Relaxed surfaces of HfTaC2 (R-3m)

Miller indices refer to the conventional cell with roughly a = 3.2 Å, c = 15.7 Å. A slab's termination, or an adsorbate's site, needn't be the most stable one. Unless it was free, the lattice is the bulk crystal's, which may come from another functional.

A (10-14) slab (14 C, 7 Hf and 7 Ta atoms), relaxed in r2SCAN:
28
Lattice="3.2086 0 0 0 6.4336 0 0 0 28.6883" pbc="T T F"
C 0 3.304 7.49
C 0 6.405 7.523
Hf 1.604 1.63 7.586
Ta 1.604 4.853 7.687
Ta 0 0.043 9.834
C 1.604 1.589 9.794
Hf 0 3.21 9.838
C 1.604 4.877 9.754
C 0 0.045 12.054
Ta 1.604 1.613 12.055
C 0 3.186 12.116
Hf 1.604 4.835 12.063
Hf 0 0 14.344
C 1.604 1.652 14.316
Ta 0 3.217 14.344
C 1.604 4.781 14.372
Hf 1.604 1.599 16.625
C 0 3.248 16.573
Ta 1.604 4.821 16.633
C 0 6.388 16.634
C 1.604 1.557 18.934
Hf 0 3.224 18.85
C 1.604 4.844 18.895
Ta 0 6.39 18.854
Ta 1.604 1.581 21.002
Hf 1.604 4.804 21.102
C 0 0.029 21.166
C 0 3.13 21.199
